Relaxed structures: amorphous SiO2/HfO2 with an oxide layer of 75% W and 25% Te

Each slab has the added oxide between SiO2 below and HfO2 above. Learned potentials melted, quenched and relaxed it. DFT then relaxed only its middle, for up to 12 steps.

A slab (Hf24O118Si24Te2W6), relaxed in r2SCAN:
174
Lattice="10.5 0 0 0 10.5 0 0 0 31" pbc="T T F"
O 6.755 5.609 5.504
O 3.919 6.022 5.494
O 9.316 6.219 5.512
O 10.026 8.776 5.511
O 8.464 3.611 5.679
O 1.366 6.71 5.677
O 8.96 0.891 5.893
Si 8.218 5.173 6.078
Si 10.4 7.28 6.079
O 2.693 2.35 6.191
O 5.055 3.831 6.245
Si 5.292 5.45 6.178
O 0.951 0.298 6.358
Si 9.948 10.167 6.361
Si 2.692 6.386 6.529
Si 8.991 2.382 6.598
O 4.995 1.237 6.886
Si 4.161 2.634 6.863
O 0.071 2.704 6.87
Si 1.38 1.749 6.957
O 3.12 7.67 7.423
O 5.401 6.365 7.545
O 5.299 9.043 7.497
O 2.547 5.173 7.622
O 8.339 5.241 7.697
O 10.437 7.407 7.709
O 9.418 9.768 7.859
Si 5.199 0.071 8.012
O 8.08 2.36 7.952
Si 4.609 7.704 8.08
O 3.86 3.095 8.385
O 1.715 1.569 8.52
O 6.625 0.3 8.719
Si 9.597 8.398 8.709
Si 3.162 4.442 8.95
O 3.906 0.121 8.99
O 8.208 7.57 8.978
Si 8.342 5.941 9.137
Si 7.577 1.491 9.168
Si 2.592 0.8 9.656
O 4.381 5.157 9.73
O 4.607 7.705 9.712
O 9.681 5.432 9.901
O 8.897 1.025 9.969
O 7.106 5.314 9.973
O 2.003 4.377 10.09
O 1.738 10.025 10.109
O 6.737 2.437 10.153
O 10.124 8.689 10.216
Si 4.472 6.439 10.725
O 2.81 1.742 10.989
Si 0.593 9.6 11.138
O 10.048 3.121 11.314
Si 9.383 1.619 11.389
Si 9.755 4.758 11.376
O 3.032 6.398 11.506
Si 2.076 5.094 11.566
Si 6.843 5.139 11.576
O 10.442 0.465 11.831
Si 6.634 2.267 11.757
O 5.684 6.269 11.795
O 5.668 1.018 12.044
O 0.572 5.397 12.066
O 6.197 3.762 12.185
O 8.381 5.138 12.153
O 8.094 1.819 12.342
O 1.239 8.781 12.361
O 2.69 3.998 12.639
O 3.703 9.773 12.561
Te 2.152 2.191 12.818
Si 4.67 0.433 13.156
O 6.949 8.6 13.344
Si 2.492 9.005 13.381
O 3.794 1.768 13.567
O 2.947 7.661 14.088
O 2.039 10.138 14.479
O 5.395 10.468 14.498
O 8.352 5.862 14.814
W 6.937 9.394 14.852
O 7.89 0.562 15.023
O 1.681 2.106 15.34
O 0.57 6.735 15.316
O 8.705 8.713 15.376
W 9.297 6.995 15.678
Hf 2.529 7.249 16.006
O 10.437 0.306 16.138
W 2.133 0.596 16.162
O 6.151 8.45 16.159
W 8.877 1.04 16.549
O 3.817 1.199 16.59
O 3.03 9.037 16.634
O 9.289 2.701 16.732
O 6.601 1.985 16.854
O 4.149 6.707 16.866
O 9.131 6.631 17.377
Te 0.49 4.813 17.63
Hf 4.699 8.4 17.734
O 1.609 6.384 17.784
O 1.688 0.309 17.862
W 5.21 1.769 17.867
O 1.749 3.486 17.889
O 8.355 0.247 18.096
O 5.464 10.246 18.13
O 4.669 3.352 18.292
O 3.301 8.466 19.38
O 5.923 8.226 19.525
O 3.377 1.462 19.552
O 6.154 1.521 19.599
O 0.432 4.982 19.55
O 8.345 5.384 19.621
O 5.831 5.661 19.64
Hf 7.076 10.094 19.613
O 8.296 8.256 19.688
O 0.744 8.571 19.709
O 0.749 1.54 19.835
Hf 2.123 3.151 19.927
O 3 5.035 19.863
Hf 1.958 10.318 19.903
Hf 2.014 6.798 19.967
W 7.279 6.69 20.19
O 8.726 10.435 20.875
O 8.748 3.176 21.145
Hf 9.849 8.56 21.137
Hf 4.784 1.617 21.162
Hf 9.857 1.583 21.248
Hf 9.682 4.897 21.214
Hf 4.619 4.954 21.15
Hf 4.558 8.554 21.186
O 3.439 10.218 21.342
O 3.489 3.18 21.411
O 3.484 6.869 21.42
O 0.683 6.755 21.542
O 6.031 10.178 21.476
O 0.778 3.391 21.614
O 8.592 6.735 21.637
O 0.692 10.22 21.648
O 5.903 3.33 21.664
O 6.073 6.848 21.707
O 4.842 1.529 23.288
O 10.092 1.534 23.285
O 4.846 5.03 23.288
O 10.095 5.035 23.287
O 4.847 8.535 23.291
O 10.099 8.527 23.289
O 2.117 1.528 23.481
O 7.366 1.53 23.485
O 2.12 5.03 23.483
O 7.37 5.031 23.482
O 2.125 8.529 23.482
O 7.372 8.528 23.484
Hf 1.003 3.28 23.769
Hf 6.252 3.28 23.772
Hf 1.005 6.78 23.772
Hf 6.256 6.779 23.773
Hf 1.005 10.277 23.768
Hf 6.253 10.278 23.773
Hf 3.588 1.528 24.87
Hf 8.837 1.53 24.87
Hf 3.588 5.027 24.872
Hf 8.84 5.03 24.872
Hf 3.591 8.528 24.873
Hf 8.842 8.528 24.872
O 4.879 3.279 25.24
O 10.13 3.282 25.238
O 4.883 6.777 25.241
O 10.133 6.779 25.244
O 4.883 10.28 25.246
O 10.132 10.281 25.236
O 2.439 3.277 25.298
O 7.689 3.281 25.299
O 2.441 6.779 25.302
O 7.692 6.779 25.301
O 2.44 10.277 25.297
O 7.691 10.278 25.299

A slab (Hf24O118Si24Te2W6), relaxed in r2SCAN:
174
Lattice="10.5 0 0 0 10.5 0 0 0 31" pbc="T T F"
O 10.09 9.16 5.428
O 9.346 1.275 5.512
O 10.116 6.56 5.497
O 9.196 4.045 5.644
O 2.081 8.043 5.737
Si 0.441 7.893 6.009
O 7.469 5.895 6.178
Si 9.2 10.285 6.204
Si 9.087 5.543 6.289
O 4.703 9.292 6.328
O 7.614 9.796 6.3
Si 9.341 2.633 6.433
O 5.853 1.203 6.494
O 4.55 5.86 6.484
Si 3.198 8.731 6.81
Si 6.062 10.117 6.839
O 5.995 3.833 6.955
Si 6.083 5.442 6.951
O 0.166 2.857 7.335
Si 6.465 2.39 7.437
O 8.076 2.392 7.413
O 2.293 9.936 7.404
O 10.027 10.475 7.609
Si 3.392 6.002 7.686
O 0.282 7.858 7.651
O 1.754 5.787 7.752
O 9.614 5.577 7.866
O 3.493 7.612 7.962
Si 1.002 10.329 8.303
O 6.267 6.156 8.394
Si 0.398 6.431 8.461
O 6.15 9.936 8.456
O 3.85 4.76 8.655
O 1.461 1.271 8.885
Si 0.568 2.601 8.877
O 6.029 2.026 8.955
Si 6.298 7.649 9.191
O 1.467 3.799 9.464
O 9.718 2.421 9.726
O 0.961 9.464 9.666
Si 3.022 3.988 9.87
O 3.717 2.564 10.002
O 0.396 6.653 10.037
O 7.665 7.439 10.052
Si 5.211 2.064 10.331
O 5.081 7.711 10.255
O 5.021 0.611 10.987
Si 1.05 9.957 11.2
Si 9.741 2.028 11.275
O 3.051 4.645 11.344
O 5.857 3.086 11.422
O 7.657 4.96 11.377
O 10.369 0.55 11.512
Si 7.774 6.577 11.474
Si 0.25 7.096 11.605
O 2.511 10.457 11.669
O 8.288 2.349 11.855
Si 5.07 7.65 11.903
O 0.336 3.049 11.98
O 0.681 8.6 11.992
Si 7.228 3.561 12.127
O 9.223 6.911 12.076
Si 4.076 0.046 12.169
O 1.24 6.151 12.431
O 6.537 7.134 12.37
O 3.924 6.702 12.481
O 4.695 9.073 12.513
Si 2.755 5.62 12.597
O 4.232 0.784 13.565
O 7.148 3.78 13.731
W 0.523 2.775 13.81
O 2.74 5.043 14.12
O 9.733 1.728 14.233
O 1.957 1.931 14.24
O 0.372 4.28 14.793
O 6.563 10.403 15.032
O 8.574 5.63 15.144
Te 0.857 10.171 15.082
O 2.577 9.387 15.183
O 10.164 8.787 15.338
Hf 4.407 10.257 15.278
Si 1.643 5.189 15.351
W 7.586 4.056 15.597
O 0.955 6.572 15.678
O 6.298 2.734 16.186
Hf 9.569 7.028 16.25
O 8.902 3.231 16.425
O 5.184 8.781 16.497
O 8.863 0.552 16.562
W 7.421 10.037 16.553
O 3.97 1.046 16.667
O 2.093 4.455 16.7
O 7.958 8.325 16.688
O 0.976 0.587 16.813
O 6.782 5.124 16.813
O 4.229 5.841 17.216
O 6.548 0.328 17.919
Hf 5.456 2.096 17.887
O 9.059 5.815 17.851
Hf 4.537 7.713 17.981
O 0.08 8.017 17.951
O 2.887 9.14 18.031
Hf 9.841 1.813 18.131
Hf 2.567 0.695 18.243
O 3.66 3.07 18.248
W 3.109 4.817 18.306
O 2.634 6.893 18.596
W 7.593 5.122 18.675
O 6.438 6.704 18.846
O 6.346 3.66 18.91
W 1.417 8.21 19.042
O 8.867 3.352 19.115
O 4.318 0.726 19.235
O 1.106 1.815 19.183
O 9.105 0.503 19.253
O 1.621 4.753 19.422
O 4.269 5.198 19.72
O 1.351 9.95 19.669
O 5.011 8.584 19.83
O 7.96 8.755 20.019
O 8.027 5.452 20.353
O 0.986 7.345 20.589
Te 6.536 7.783 20.667
O 7.077 1.676 20.925
Hf 8.293 0.105 21.062
Hf 8.326 3.308 21.133
Hf 4.672 0.379 21.209
O 4.157 2.262 21.198
Hf 0.9 0.663 21.328
Hf 4.679 4.063 21.302
Hf 1.122 5.439 21.286
O 9.735 1.822 21.461
O 2.893 10.231 21.748
O 10.023 4.463 21.774
O 6.384 9.693 21.767
O 10.088 9.797 21.793
O 6.548 4.184 21.871
O 2.825 4.618 21.876
O 1.203 0.591 23.457
O 4.715 0.586 23.462
O 8.215 0.59 23.459
O 1.198 5.839 23.454
O 4.714 5.835 23.456
O 8.202 5.841 23.457
O 1.204 3.315 23.648
O 4.707 3.309 23.646
O 8.204 3.314 23.65
O 1.209 8.565 23.644
O 4.712 8.562 23.649
O 8.21 8.564 23.654
Hf 2.955 4.429 23.935
Hf 6.455 4.433 23.94
Hf 9.953 4.433 23.938
Hf 2.96 9.681 23.941
Hf 6.462 9.681 23.943
Hf 9.96 9.685 23.941
Hf 1.204 1.848 25.039
Hf 4.707 1.848 25.041
Hf 8.207 1.848 25.041
Hf 1.206 7.099 25.034
Hf 4.709 7.095 25.038
Hf 8.208 7.096 25.042
O 2.957 0.556 25.408
O 6.463 0.557 25.412
O 9.96 0.557 25.415
O 2.956 5.806 25.4
O 6.457 5.806 25.414
O 9.953 5.807 25.41
O 2.956 2.997 25.466
O 6.453 2.999 25.47
O 9.954 2.999 25.468
O 2.957 8.246 25.466
O 6.457 8.247 25.471
O 9.962 8.248 25.468

A slab (Hf24O118Si24Te2W6), relaxed in r2SCAN:
174
Lattice="10.5 0 0 0 10.5 0 0 0 31" pbc="T T F"
O 8.869 8.301 5.468
O 10.175 5.834 5.589
O 0.759 0.532 5.726
O 6.502 7.397 5.715
O 6.655 10.052 5.718
O 0.396 3.266 5.771
O 6.299 2.237 5.855
O 8.28 4 5.87
O 0.887 8.255 6.03
Si 7.415 8.677 6.113
Si 10.03 7.358 6.156
Si 9.808 4.388 6.264
O 5.803 4.938 6.267
Si 6.811 3.659 6.461
Si 0.844 1.93 6.576
Si 6.358 0.833 6.699
Si 0.954 9.727 6.711
Si 6.037 6.415 6.911
O 2.39 1.992 7.139
O 4.859 0.7 7.415
O 2.43 9.941 7.379
O 7.738 0.859 7.598
O 4.779 7.23 7.552
O 9.678 7.114 7.719
O 10.159 9.803 7.733
Si 3.263 0.778 7.85
O 10.222 1.77 7.776
O 7.6 8.695 7.755
O 9.866 4.404 7.879
O 6.827 3.411 8.058
O 7.197 6.24 8.069
Si 9.21 0.554 8.245
Si 8.287 7.394 8.488
O 2.878 5.903 8.62
O 4.265 3.652 8.877
Si 3.914 7.117 8.896
Si 5.826 3.399 9.3
O 1.566 3.721 9.278
Si 0.098 4.435 9.291
Si 2.984 4.491 9.429
O 3.132 0.943 9.471
O 3.019 8.326 9.501
O 0.431 5.964 9.678
O 8.958 0.318 9.822
O 5.915 1.948 9.973
O 8.746 7.466 10.037
O 4.915 6.725 10.127
O 9.564 3.918 10.437
O 6.376 4.46 10.392
Si 10.19 6.959 10.691
O 3.311 4.833 11.001
O 0.757 8.104 10.999
Si 2.354 8.378 11.007
Si 2.99 0.822 11.096
Si 8.74 0.338 11.433
Si 4.197 6.121 11.473
O 2.421 9.882 11.516
Si 5.863 1.608 11.556
O 1.963 1.929 11.722
O 7.25 0.84 11.813
O 4.464 0.857 11.784
O 3.178 7.303 11.947
O 9.925 1.228 12.012
Si 6.398 4.391 12.015
Si 9.469 4.49 11.979
O 9.829 6.081 11.999
O 8.807 9.354 12.139
O 5.802 2.961 12.458
O 7.932 4.464 12.519
O 5.396 5.625 12.479
Si 0.633 2.079 12.671
Te 7.339 8.245 12.741
O 0.058 3.614 12.787
O 6.264 9.424 13.626
O 8.253 7.374 14.138
O 0.947 1.564 14.163
O 3.205 9.346 14.347
O 8.831 1.024 14.842
O 0.343 9.592 15.198
W 10.348 0.81 15.565
O 10.134 6.61 15.758
O 7.681 9.145 15.924
W 2.386 9.255 15.851
Te 5.718 9.434 15.854
O 5.635 0.789 16.012
W 8.629 7.507 16.073
O 1.885 7.576 16.185
O 4.657 4.091 16.361
O 0.574 2.605 16.534
O 4.857 6.812 16.465
O 1.884 0.467 16.591
O 7.276 3.009 16.739
O 7.563 6.243 16.727
O 3.792 9.358 16.957
Hf 5.501 2.412 17.208
O 9.914 0.466 17.381
O 2.589 5.498 17.503
W 4.378 5.522 17.475
Hf 0.79 6.59 17.605
O 9.398 8.15 17.663
W 1.592 1.889 17.829
O 3.291 2.329 17.77
Hf 7.954 4.453 17.846
O 9.949 4.946 17.801
O 6.223 9.279 17.896
O 5.775 4.294 18.552
O 1.081 8.281 18.865
O 5.725 1.268 18.98
Hf 10.107 9.716 19.001
O 1.25 0.546 19.216
O 1.082 3.024 19.28
O 8.567 3.103 19.267
O 4.653 6.361 19.264
O 8.188 0.153 19.508
W 6.417 9.968 19.512
O 8.295 5.657 19.583
O 1.105 5.863 19.567
Hf 10.105 4.505 19.9
O 4.742 9.805 20.275
O 6.753 8.341 20.418
O 3.765 3.122 20.451
Hf 5.093 4.572 20.551
O 9.7 8.358 20.602
Hf 1.048 7.386 20.832
Hf 4.732 1.487 20.943
Hf 8.205 1.963 20.906
Hf 1.124 1.738 20.985
Hf 8.186 6.993 20.989
Hf 4.497 7.557 20.995
O 6.39 3.053 21.083
O 2.752 8.312 21.131
O 10.056 0.555 21.303
O 6.627 0.54 21.419
O 10.01 3.092 21.354
O 3.498 5.773 21.437
O 2.895 0.811 21.494
O 9.994 5.912 21.495
O 6.377 5.967 21.49
O 1.26 1.821 23.079
O 4.764 1.816 23.078
O 8.268 1.82 23.082
O 1.264 7.072 23.091
O 4.766 7.067 23.087
O 8.271 7.069 23.087
O 1.267 4.544 23.287
O 4.763 4.54 23.276
O 8.269 4.543 23.282
O 1.268 9.791 23.279
O 4.769 9.789 23.273
O 8.272 9.792 23.276
Hf 3.018 0.406 23.558
Hf 6.52 0.407 23.562
Hf 10.019 0.411 23.565
Hf 3.017 5.658 23.574
Hf 6.516 5.657 23.568
Hf 10.018 5.661 23.575
Hf 1.265 3.069 24.669
Hf 4.764 3.069 24.664
Hf 8.266 3.071 24.669
Hf 1.269 8.325 24.674
Hf 4.77 8.323 24.668
Hf 8.271 8.323 24.669
O 3.014 1.776 25.029
O 6.515 1.776 25.035
O 10.016 1.778 25.039
O 3.018 7.03 25.045
O 6.521 7.027 25.039
O 10.018 7.031 25.049
O 3.018 4.218 25.101
O 6.513 4.218 25.091
O 10.015 4.22 25.101
O 3.021 9.472 25.092
O 6.519 9.47 25.09
O 10.019 9.474 25.096

A slab (Hf24O118Si24Te2W6), relaxed in r2SCAN:
174
Lattice="10.5 0 0 0 10.5 0 0 0 31" pbc="T T F"
O 4.819 0.511 5.487
O 5.513 8.206 5.639
O 2.461 5.691 5.65
O 10.147 10.12 5.727
O 2.208 0.648 5.815
O 3.628 3.132 5.841
O 5.112 5.533 5.827
O 7.657 6.452 5.792
O 1.726 8.403 5.754
O 7.354 10.024 5.754
O 10.402 6.494 6.021
Si 5.764 9.775 6.082
Si 3.611 1.467 6.163
Si 6.106 6.777 6.23
Si 1.202 9.896 6.233
Si 3.704 4.766 6.253
Si 1.471 6.856 6.288
Si 8.765 9.824 6.571
Si 8.962 6.721 6.762
O 8.879 8.307 7.167
O 5.441 9.821 7.689
O 8.666 0.412 7.761
O 3.866 1.414 7.764
O 6.324 6.992 7.836
O 1.096 9.805 7.838
O 8.414 3.063 7.909
O 3.632 4.993 7.874
O 1.766 6.825 7.897
O 8.94 5.704 8.042
Si 5.03 0.634 8.58
O 6.371 1.542 8.631
Si 7.987 1.631 8.558
Si 3.048 6.274 8.718
Si 8.961 4.293 8.839
O 4.09 7.516 8.917
O 0.04 3.918 9.199
Si 5.63 7.261 9.3
Si 0.982 10.265 9.367
O 0.763 1.369 9.548
O 2.366 9.753 9.99
O 4.638 0.293 10.065
O 8.445 1.573 10.104
O 6.255 8.519 10.106
O 10.341 9.384 10.081
Si 0.696 2.829 10.288
O 8.179 4.195 10.272
O 2.793 5.813 10.258
O 5.45 5.992 10.375
O 2.113 3.214 10.943
Si 3.407 10.38 11.014
Si 8.546 2.832 11.123
Si 4.098 5.631 11.261
O 10.108 2.869 11.544
Si 9.986 8.698 11.497
O 8.383 8.874 11.452
Si 6.843 9.057 11.54
O 2.719 1.052 11.844
O 9.862 7.001 11.768
O 4.894 2.129 11.853
O 1.406 8.262 11.903
O 6.563 0.092 12.049
Si 3.298 2.682 12.048
O 3.978 4.272 12.055
O 3.971 9.33 12.092
O 7.507 2.587 12.326
Si 6.227 1.597 12.486
O 3.916 6.748 12.463
Te 0.995 6.567 12.627
O 6.193 8.108 12.698
O 10.17 9.75 12.825
Si 4.601 8.134 12.933
O 2.963 2.639 13.701
Te 1.135 9.569 13.954
O 5.999 1.747 14.168
O 0.934 1.013 14.335
O 0.754 7.429 14.287
O 4.295 8.393 14.496
O 8.639 5.95 14.599
Si 2.15 1.92 14.884
O 10.287 9.53 15.492
W 5.865 2.869 15.602
O 1.547 3.209 15.744
O 7.067 4.164 15.657
O 4.32 3.624 15.811
O 3.093 6.005 15.856
O 6.036 6.619 16.044
O 2.898 1.081 16.087
W 7.775 6.045 16.062
Hf 4.172 7.588 16.23
O 8.342 7.862 16.42
W 2.335 4.575 16.691
O 2.791 8.823 16.898
O 6.223 1.911 17.045
W 9.356 9.255 16.971
O 0.822 5.3 17.273
O 7.92 10.318 17.251
O 8.636 5.47 17.561
Hf 2.754 0.041 17.801
O 0.001 0.281 17.834
O 9.57 2.921 17.89
O 3.165 4.152 18.126
O 10.187 8.233 18.22
O 4.884 7.787 18.272
O 4.613 0.163 18.388
Hf 6.521 0.615 18.588
Hf 10.131 4.991 18.948
W 10.282 1.738 18.963
O 1.742 1.355 19.203
O 0.794 3.437 19.493
O 8.496 1.037 19.556
O 6.84 9.228 19.607
O 2.08 9.255 19.625
O 1.359 6.102 19.727
O 6.763 6.323 19.691
O 6.311 2.225 19.906
W 5.497 7.655 19.903
Hf 0.517 8.003 20.068
O 8.691 4.127 20.296
O 9.485 6.495 20.368
O 4.316 6.459 20.62
O 10.16 1.937 20.955
Hf 1.897 2.4 21.023
O 3.617 3.803 20.973
O 4.737 8.943 21.025
O 9.721 9.192 20.976
O 3.823 1.112 21.13
Hf 8.19 2.39 21.162
Hf 7.878 5.765 21.234
Hf 2.56 5.706 21.255
Hf 7.878 9.461 21.342
Hf 5.067 2.587 21.388
Hf 2.942 9.718 21.363
O 1.791 7.702 21.787
O 7.007 7.666 21.822
O 1.536 0.593 21.928
O 6.988 0.745 21.896
O 6.715 3.99 21.887
O 1.35 4.206 21.918
O 2.839 2.408 23.481
O 8.091 2.409 23.499
O 2.834 5.907 23.48
O 8.087 5.912 23.498
O 2.84 9.421 23.482
O 8.095 9.418 23.499
O 0.309 2.408 23.685
O 5.565 2.41 23.691
O 0.306 5.907 23.681
O 5.561 5.912 23.685
O 0.312 9.41 23.687
O 5.566 9.413 23.69
Hf 1.427 0.66 23.967
Hf 6.681 0.661 23.984
Hf 1.423 4.158 23.965
Hf 6.677 4.161 23.981
Hf 1.421 7.659 23.963
Hf 6.676 7.661 23.982
Hf 4.086 2.41 25.072
Hf 9.343 2.406 25.081
Hf 4.085 5.91 25.069
Hf 9.341 5.906 25.081
Hf 4.089 9.413 25.07
Hf 9.345 9.408 25.082
O 2.795 0.665 25.442
O 2.792 4.162 25.438
O 2.792 7.662 25.432
O 5.235 0.66 25.504
O 8.049 0.661 25.46
O 10.493 0.657 25.502
O 5.231 4.163 25.499
O 8.045 4.16 25.455
O 10.488 4.157 25.499
O 5.231 7.661 25.5
O 8.046 7.661 25.455
O 10.489 7.655 25.497

A slab (Hf24O118Si24Te2W6), relaxed in r2SCAN:
174
Lattice="10.5 0 0 0 10.5 0 0 0 31" pbc="T T F"
O 3.032 5.545 5.404
O 1.016 7.548 5.438
O 3.666 2.724 5.48
O 10.329 9.98 5.629
O 8.821 7.913 5.705
O 6.169 8.656 5.829
O 4.324 0.111 5.865
O 1.853 0.997 6.011
O 9.912 2.078 6.125
O 6.963 6.157 6.069
Si 2.386 6.914 6.085
O 3.54 8.05 6.066
Si 10.304 8.427 6.107
Si 3.625 4.202 6.17
Si 3.38 1.358 6.332
Si 0.332 0.782 6.447
Si 7.364 7.682 6.372
Si 4.714 9.126 6.41
O 5.187 4.408 6.537
O 7.902 3.769 6.557
O 10.488 4.592 6.849
Si 6.7 4.818 6.914
Si 9.413 3.357 6.992
O 2.556 3.998 7.393
O 1.871 6.428 7.569
O 10.494 8.426 7.737
Si 1.29 4.928 7.805
O 3.558 1.579 7.939
O 7.48 7.823 7.972
O 4.841 9.188 8.011
O 0.295 0.471 8.051
O 6.757 5.049 8.526
O 9.469 2.91 8.553
Si 10.331 9.633 8.826
O 4.723 3.605 9.153
Si 4.314 2.029 9.292
O 0.844 4.626 9.322
O 8.788 9.677 9.273
O 5.425 0.839 9.455
Si 7.805 8.397 9.466
Si 5.158 9.727 9.502
Si 10.244 3.527 9.803
Si 5.875 4.537 9.808
O 6.437 8.957 10.084
O 0.757 9.497 10.137
O 0.463 2.288 10.541
O 5.457 5.919 10.55
O 3.95 9.379 10.528
O 8.496 7.387 10.55
O 3.68 2.147 10.811
O 9.192 4.191 10.835
O 6.094 3.497 11.121
Si 4.605 3.112 11.786
Si 0.742 9.544 11.754
O 8.847 1.515 11.978
Si 10.428 1.899 12.02
Si 3.661 8.858 12.036
O 3.878 4.548 12.07
Si 4.809 5.909 12.064
Si 9.134 7.368 12.074
O 10.138 6.074 12.273
O 4.131 7.344 12.276
O 9.967 8.731 12.299
O 2.079 8.86 12.301
O 0.784 0.563 12.38
Si 9.581 4.547 12.385
O 0.07 3.315 12.874
O 7.304 9.943 13.001
O 4.835 2.224 13.137
O 4.333 9.933 13.095
O 5.869 5.655 13.237
O 7.995 7.154 13.203
O 8.277 4.55 13.339
Te 7.742 1.073 13.52
Si 7.349 5.809 13.851
Te 3.653 0.946 14.021
O 9.518 0.879 14.475
O 2.856 5.457 14.75
O 10.022 8.599 15.31
O 7.239 5.727 15.447
O 1.562 0.006 15.541
O 4.76 0.91 15.472
W 10.346 10.235 15.655
O 3.763 8.645 15.768
O 7.474 0.072 16.027
O 3.191 3.029 16.132
W 3.01 4.808 16.311
O 6.088 3.113 16.664
O 4.565 5.356 17.017
O 1.356 4.946 17.173
Hf 6.775 4.88 17.154
Hf 4.628 1.988 17.299
O 9.82 0.097 17.416
O 8.961 4.421 17.419
W 3.434 8.921 17.418
W 7.627 0.17 17.742
O 3.54 0.188 17.788
O 1.798 8.193 17.796
O 6.069 0.892 18.286
O 4.679 7.987 18.319
W 10.412 4.675 18.419
O 6.904 6.557 18.356
O 7.348 9.063 18.414
O 8.469 1.743 18.598
O 10.287 6.448 18.632
O 0.657 2.797 18.663
O 3.943 3.143 19.038
O 6.56 3.988 19.205
Hf 10.353 0.96 19.386
Hf 0.72 8.138 19.545
W 6.209 7.625 19.655
O 9.563 9.413 19.688
O 1.442 10.128 19.712
O 1.393 4.848 19.925
O 9.181 4.342 20.023
Hf 2.33 3.039 20.222
Hf 7.824 2.747 20.286
O 5.548 9.254 20.28
O 5.291 6.263 20.445
Hf 5.283 4.211 20.721
O 2.219 7.522 20.669
O 8.88 1.068 20.916
O 7.675 7.533 20.87
O 0.901 1.798 20.986
O 6.057 2.172 21.075
O 3.453 1.49 21.169
O 10.314 7.026 21.209
Hf 8.794 9.586 21.495
Hf 1.944 0.15 21.626
Hf 5.206 0.296 21.575
O 3.312 4.353 21.632
Hf 8.872 5.682 21.592
Hf 1.619 5.918 21.615
O 7.137 4.42 21.829
O 0.011 4.669 22.201
O 0.168 9.638 22.159
O 3.61 9.657 22.156
O 6.971 9.924 22.192
O 1.783 0.451 23.748
O 5.291 0.453 23.743
O 1.78 5.699 23.749
O 5.289 5.698 23.745
O 8.785 5.698 23.748
O 8.793 0.448 23.752
O 1.784 3.174 23.937
O 5.287 3.177 23.938
O 8.784 3.17 23.937
O 1.788 8.427 23.94
O 5.292 8.428 23.928
O 8.794 8.423 23.94
Hf 0.033 4.293 24.23
Hf 3.534 4.294 24.23
Hf 7.038 4.295 24.232
Hf 0.041 9.546 24.238
Hf 3.541 9.546 24.226
Hf 7.045 9.546 24.227
Hf 1.786 1.71 25.329
Hf 5.288 1.711 25.327
Hf 8.786 1.709 25.333
Hf 1.785 6.96 25.329
Hf 5.288 6.963 25.322
Hf 8.787 6.958 25.33
O 0.041 0.421 25.709
O 3.542 0.422 25.694
O 7.038 0.422 25.696
O 0.035 5.669 25.701
O 3.536 5.674 25.694
O 7.038 5.672 25.701
O 0.035 2.861 25.758
O 3.535 2.863 25.757
O 7.036 2.863 25.762
O 0.038 8.111 25.765
O 3.541 8.113 25.751
O 7.036 8.114 25.752
